Relaxed surfaces of ThFe5 (P6/mmm)

Miller indices refer to the conventional cell with roughly a = 5.1 Å, c = 4.1 Å. A slab's termination, or an adsorbate's site, needn't be the most stable one. Unless it was free, the lattice is the bulk crystal's, which may come from another functional.

A (0001) slab (15 Fe and 3 Th atoms, net moment 34.5 μB), relaxed in RPBE with the first 9 atoms held:
18
Lattice="5.1248 0 0 -2.5624 4.4382 0 0 0 25.8529" pbc="T T F"
Th 0 0 6.736
Fe 2.562 1.479 6.668
Fe 0 2.959 6.668
Fe 2.562 0 8.612
Fe -1.281 2.219 8.612
Fe 1.281 2.219 8.612
Th 0 0 10.653
Fe 2.562 1.479 10.653
Fe 0 2.959 10.653
Fe 2.562 0 12.703
Fe -1.281 2.219 12.703
Fe 1.281 2.219 12.703
Th 0 0 14.729
Fe 2.562 1.479 14.761
Fe 0 2.959 14.761
Fe 2.562 0 16.761
Fe -1.281 2.219 16.761
Fe 1.281 2.219 16.761

A (0001) slab with O added as an adsorbate (45 Fe, 1 O and 9 Th atoms, net moment 103.6 μB), relaxed in RPBE with the first 27 atoms held:
55
Lattice="0 8.8764 0 -7.6872 4.4382 0 0 0 25.8529" pbc="T T F"
Th 0 0 6.736
Fe -2.562 1.479 6.668
Fe -5.125 2.959 6.668
Fe 0 2.959 6.668
Th -2.562 4.438 6.736
Fe -5.125 5.918 6.668
Fe 0 5.918 6.668
Fe -2.562 7.397 6.668
Th -5.125 8.876 6.736
Fe -3.844 2.219 8.612
Fe -1.281 2.219 8.612
Fe -5.125 4.438 8.612
Fe 0 4.438 8.612
Fe -6.406 6.657 8.612
Fe -3.844 6.657 8.612
Fe -1.281 6.657 8.612
Fe -2.562 8.876 8.612
Fe -6.406 11.095 8.612
Th 0 0 10.653
Fe -2.562 1.479 10.653
Fe -5.125 2.959 10.653
Fe 0 2.959 10.653
Th -2.562 4.438 10.653
Fe -5.125 5.918 10.653
Fe 0 5.918 10.653
Fe -2.562 7.397 10.653
Th -5.125 8.876 10.653
Fe -1.283 2.223 12.709
Fe -5.125 4.435 12.705
Fe -0.004 4.439 12.709
Fe -6.409 6.659 12.705
Fe -3.841 6.659 12.705
Fe -1.279 6.661 12.709
Fe -2.558 8.877 12.709
Fe -6.404 11.092 12.709
Fe -3.845 11.092 12.709
Th -7.682 4.441 14.744
Th -2.567 4.441 14.744
Fe -5.125 5.918 14.733
Th -5.125 8.871 14.744
Fe -2.562 1.479 14.766
Fe -5.125 2.97 14.773
Fe 0 5.918 14.766
Fe -7.678 7.392 14.773
Fe -2.572 7.392 14.773
Fe -1.279 2.223 16.763
Fe -5.125 4.405 16.817
Fe -0.003 4.435 16.763
Fe -6.434 6.674 16.817
Fe -3.815 6.674 16.817
Fe -1.283 6.662 16.763
Fe -2.559 8.873 16.763
Fe -6.401 11.095 16.763
Fe -3.848 11.095 16.763
O -5.125 5.918 17.949

A (0001) slab with O added as an adsorbate (45 Fe, 1 O and 9 Th atoms, net moment 104.2 μB), relaxed in RPBE with the first 27 atoms held:
55
Lattice="0 8.8764 0 -7.6872 4.4382 0 0 0 25.8529" pbc="T T F"
Fe -3.844 2.219 6.596
Fe -1.281 2.219 6.596
Fe -5.125 4.438 6.596
Fe 0 4.438 6.596
Fe -6.406 6.657 6.596
Fe -3.844 6.657 6.596
Fe -1.281 6.657 6.596
Fe -2.562 8.876 6.596
Fe -6.406 11.095 6.596
Th 0 0 8.629
Fe -2.562 1.479 8.596
Fe -5.125 2.959 8.596
Fe 0 2.959 8.596
Th -2.562 4.438 8.629
Fe -5.125 5.918 8.596
Fe 0 5.918 8.596
Fe -2.562 7.397 8.596
Th -5.125 8.876 8.629
Fe -3.844 2.219 10.653
Fe -1.281 2.219 10.653
Fe -5.125 4.438 10.653
Fe 0 4.438 10.653
Fe -6.406 6.657 10.653
Fe -3.844 6.657 10.653
Fe -1.281 6.657 10.653
Fe -2.562 8.876 10.653
Fe -6.406 11.095 10.653
Th -7.682 4.438 12.681
Th -2.572 4.438 12.662
Fe -5.131 5.937 12.718
Fe -7.685 7.392 12.715
Fe -2.561 7.404 12.71
Th -5.125 8.876 12.715
Fe -2.561 10.348 12.71
Fe -7.685 10.361 12.715
Fe -5.131 11.816 12.718
Fe -1.277 2.215 14.739
Fe -5.145 4.438 14.711
Fe -0.043 4.438 14.716
Fe -3.837 6.666 14.747
Fe -1.277 6.661 14.739
Fe -3.837 11.086 14.747
Fe -6.421 6.671 14.792
Fe -2.531 8.876 14.752
Fe -6.421 11.081 14.792
Th -7.67 4.438 16.616
Th -2.64 4.438 16.605
Fe -2.5 1.481 16.709
Fe -5.087 3.017 16.666
Fe -5.087 5.86 16.666
Fe -2.5 7.395 16.709
Th -5.124 8.876 16.743
Fe -0.166 3.026 16.763
Fe -0.166 5.85 16.763
O -7.028 8.876 17.855

A (0001) slab (45 Fe and 9 Th atoms, net moment 104.2 μB), relaxed in RPBE with the first 27 atoms held:
54
Lattice="0 8.8764 0 -7.6872 4.4382 0 0 0 25.8529" pbc="T T F"
Fe -3.844 2.219 6.596
Fe -1.281 2.219 6.596
Fe -5.125 4.438 6.596
Fe 0 4.438 6.596
Fe -6.406 6.657 6.596
Fe -3.844 6.657 6.596
Fe -1.281 6.657 6.596
Fe -2.562 8.876 6.596
Fe -6.406 11.095 6.596
Th 0 0 8.629
Fe -2.562 1.479 8.596
Fe -5.125 2.959 8.596
Fe 0 2.959 8.596
Th -2.562 4.438 8.629
Fe -5.125 5.918 8.596
Fe 0 5.918 8.596
Fe -2.562 7.397 8.596
Th -5.125 8.876 8.629
Fe -3.844 2.219 10.653
Fe -1.281 2.219 10.653
Fe -5.125 4.438 10.653
Fe 0 4.438 10.653
Fe -6.406 6.657 10.653
Fe -3.844 6.657 10.653
Fe -1.281 6.657 10.653
Fe -2.562 8.876 10.653
Fe -6.406 11.095 10.653
Fe -2.564 1.481 12.715
Fe 0.001 2.957 12.715
Th -2.563 4.438 12.688
Fe -5.126 5.919 12.715
Fe 0.001 5.919 12.715
Fe -2.564 7.396 12.715
Th -5.125 8.876 12.687
Th -0.002 8.876 12.686
Fe -5.126 11.834 12.715
Fe -1.283 2.22 14.749
Fe -5.126 4.438 14.749
Fe -0.001 4.438 14.749
Fe -3.846 6.658 14.75
Fe -1.283 6.657 14.749
Fe -2.565 8.876 14.749
Fe -3.846 11.095 14.75
Fe -6.407 6.658 14.75
Fe -6.407 11.095 14.75
Th -2.562 4.438 16.622
Th -5.128 8.876 16.616
Th -0.004 8.876 16.619
Fe -2.563 1.48 16.698
Fe -5.126 2.963 16.7
Fe -0.008 2.96 16.7
Fe -5.126 5.913 16.7
Fe -0.008 5.917 16.7
Fe -2.563 7.397 16.698
